Relaxed crystal structures

Li2EuGeSe4 (I-42m), relaxed in r2SCAN:
{"group": "I-42m", "cell": {"a": 6.898, "c": 7.985}, "sites": [["Li", "4d", 0, 0.5, 0.25], ["Eu", "2a", 0, 0, 0], ["Ge", "2b", 0, 0, 0.5], ["Se", "8i", 0.1992, 0.1992, 0.332]]}
